Relaxed surfaces of Cr3CoNiGeC (F-43m)

Miller indices refer to the conventional cell with roughly a = 10.8 Å. A slab's termination, or an adsorbate's site, needn't be the most stable one. Unless it was free, the lattice is the bulk crystal's, which may come from another functional.

A (111) slab (8 C, 8 Co, 24 Cr, 8 Ge and 8 Ni atoms, net moment 2.5 μB), relaxed in r2SCAN with the first 21 atoms held:
56
Lattice="7.652 0 0 -3.826 6.6268 0 0 0 25.3948" pbc="T T F"
Cr -1.488 3.559 11.149
Cr 1.488 3.559 11.149
Cr 0 6.137 11.149
C 0 2.227 11.59
Ge 3.826 2.209 11.646
C -1.897 5.513 11.59
C 1.897 5.513 11.59
Cr 1.475 0.852 12.007
Cr 6.177 0.852 12.007
Cr 3.826 4.923 12.007
Ni 3.826 0.686 13.388
Ni 2.507 2.971 13.388
Ni 5.145 2.971 13.388
Cr 0 2.699 13.58
Cr -1.488 5.277 13.58
Cr 1.488 5.277 13.58
Co 0 0 13.957
Ge 1.964 1.134 14.687
Ge 5.688 1.134 14.687
C 0 4.418 14.688
Ge 3.826 4.359 14.687
Ni 0 2.961 7.233
Ni -1.262 5.146 7.233
Ni 1.262 5.146 7.233
Cr 1.458 0.842 7.481
Cr 6.194 0.842 7.481
Cr 3.826 4.943 7.481
Co 3.826 2.209 7.613
Ge 3.826 0.027 8.438
Ge 1.936 3.3 8.438
Ge 5.716 3.3 8.438
C 0 0 8.5
Ni 0 4.418 9.291
Cr 0 1.717 9.649
Cr -2.339 5.768 9.649
Cr 2.339 5.768 9.649
Co 2.561 1.478 9.811
Co 5.091 1.478 9.811
Co 3.826 3.67 9.811
Ni 3.826 2.209 15.586
Cr -1.434 3.59 15.832
Cr 1.434 3.59 15.832
Cr 0 6.074 15.832
Co 0 1.427 16.016
Co -2.591 5.914 16.016
Co 2.591 5.914 16.016
Cr 2.321 1.34 17.433
Cr 5.331 1.34 17.433
Cr 3.826 3.947 17.433
C 3.826 0.044 17.907
C 1.951 3.291 17.907
C 5.701 3.291 17.907
Cr 0 2.734 18.049
Cr -1.458 5.26 18.049
Cr 1.458 5.26 18.049
Ge 0 0 18.128

A (110) slab (12 C, 12 Co, 36 Cr, 12 Ge and 12 Ni atoms, net moment 9.4 μB), relaxed in r2SCAN with the first 28 atoms held:
84
Lattice="7.652 0 0 0 10.8215 0 0 0 24.5073" pbc="T T F"
Co 0 9 10.966
Ni 3.826 9.889 11.035
Cr 1.488 2.705 11.204
Cr 6.164 2.705 11.204
Cr 2.351 5.411 11.191
Cr 5.301 5.411 11.191
Ge 3.826 1.317 11.577
C 0 1.364 11.613
C 3.826 6.774 11.644
Ge 0 6.727 11.679
Cr 1.475 0 12.066
Cr 6.177 0 12.066
Cr 2.338 8.116 12.053
Cr 5.314 8.116 12.053
Ni 0 4.478 12.222
Co 3.826 3.59 12.291
Co 2.575 1.821 13.541
Co 5.077 1.821 13.541
Cr 0 2.086 13.541
Ge 1.862 4.094 13.541
Ge 5.79 4.094 13.541
Cr 3.826 6.011 13.541
Ni 1.319 6.344 13.541
Ni 6.333 6.344 13.541
Cr 0 8.735 13.541
C 1.929 9.458 13.541
C 5.723 9.458 13.541
Cr 3.826 10.221 13.541
Co 3.826 3.788 7.202
Ni 0 4.341 7.215
Cr 1.424 0.173 7.518
Cr 6.228 0.173 7.518
Cr 2.358 7.956 7.54
Cr 5.294 7.956 7.54
Ge 3.826 1.39 7.634
Ge 0 6.587 7.558
C 0 1.59 7.659
C 3.826 6.509 7.738
Cr 1.538 2.765 8.27
Cr 6.114 2.765 8.27
Cr 2.309 5.377 8.309
Cr 5.343 5.377 8.309
Co 0 8.951 8.279
Ni 3.826 9.915 8.287
Cr 0 0.602 9.707
Ni 2.562 0.941 9.679
Ni 5.09 0.941 9.679
Cr 3.826 3.348 9.733
Cr 0 4.817 9.701
Co 1.215 7.217 9.68
Co 6.437 7.217 9.68
Cr 3.826 7.476 9.722
Ge 1.937 9.51 9.694
Ge 5.714 9.51 9.694
C 1.895 4.043 9.77
C 5.757 4.043 9.77
Co 3.826 3.675 14.81
Ni 0 4.484 14.863
Cr 2.326 8.147 15.027
Cr 5.326 8.147 15.027
Cr 1.492 10.806 15.018
Cr 6.16 10.806 15.018
Ge 0 6.753 15.412
C 3.826 6.771 15.396
C 0 1.385 15.45
Ge 3.826 1.382 15.48
Cr 1.515 2.676 15.837
Cr 6.137 2.676 15.837
Cr 2.351 5.458 15.881
Cr 5.301 5.458 15.881
Ni 3.826 9.928 16.104
Co 0 8.956 16.304
Cr 0 0.549 17.236
C 2.025 4.157 17.167
C 5.627 4.157 17.167
Cr 3.826 7.618 17.184
Cr 3.826 3.356 17.303
Cr 0 4.762 17.296
Ni 2.549 0.94 17.354
Ni 5.103 0.94 17.354
Co 1.235 7.183 17.421
Co 6.417 7.183 17.421
Ge 1.973 9.514 17.486
Ge 5.679 9.514 17.486

A (100) slab (8 C, 8 Co, 24 Cr, 8 Ge and 8 Ni atoms, net moment 9.8 μB), relaxed in r2SCAN:
56
Lattice="7.652 0 0 0 7.652 0 0 0 25.1015" pbc="T T F"
Cr 1.687 1.347 7.436
Cr 5.965 6.305 7.436
Ni 3.803 2.507 8.075
Ni 3.849 5.145 8.075
Cr 3.826 0 8.164
Ge 1.975 3.848 8.267
Ge 5.677 3.804 8.267
C 5.828 0.187 8.58
C 1.824 7.465 8.58
Co 7.64 2.613 8.931
Co 0.012 5.039 8.931
Cr 0 0 9.284
Cr 2.308 1.541 9.931
Cr 5.322 1.571 9.89
Cr 2.33 6.081 9.89
Cr 5.344 6.111 9.931
Cr 3.826 3.826 10.465
Co 1.278 3.823 10.682
Co 6.374 3.829 10.682
C 3.838 1.921 11.223
Ge 7.643 1.884 11.22
C 3.814 5.731 11.223
Ge 0.009 5.768 11.22
Ni 6.339 0.001 11.632
Ni 1.313 7.651 11.632
Cr 3.826 0 11.936
Cr 2.359 2.354 12.549
Cr 5.293 5.298 12.549
Cr 5.298 2.359 12.552
Cr 2.354 5.293 12.552
Cr 0 3.826 13.165
Ni 0.001 1.313 13.47
Ni 7.651 6.339 13.47
Ge 1.884 0.009 13.882
C 1.921 3.814 13.879
C 5.731 3.838 13.879
Ge 5.768 7.643 13.882
Co 3.829 1.278 14.419
Co 3.823 6.374 14.419
Cr 3.826 3.826 14.637
Cr 1.571 2.33 15.211
Cr 6.111 2.308 15.171
Cr 1.541 5.344 15.171
Cr 6.081 5.322 15.211
Cr 0 0 15.818
Co 2.613 0.012 16.17
Co 5.039 7.64 16.17
C 0.187 1.824 16.521
C 7.465 5.828 16.521
Ge 3.804 1.975 16.835
Ge 3.848 5.677 16.835
Cr 0 3.826 16.937
Ni 2.507 3.849 17.027
Ni 5.145 3.803 17.027
Cr 6.305 1.687 17.665
Cr 1.347 5.965 17.665
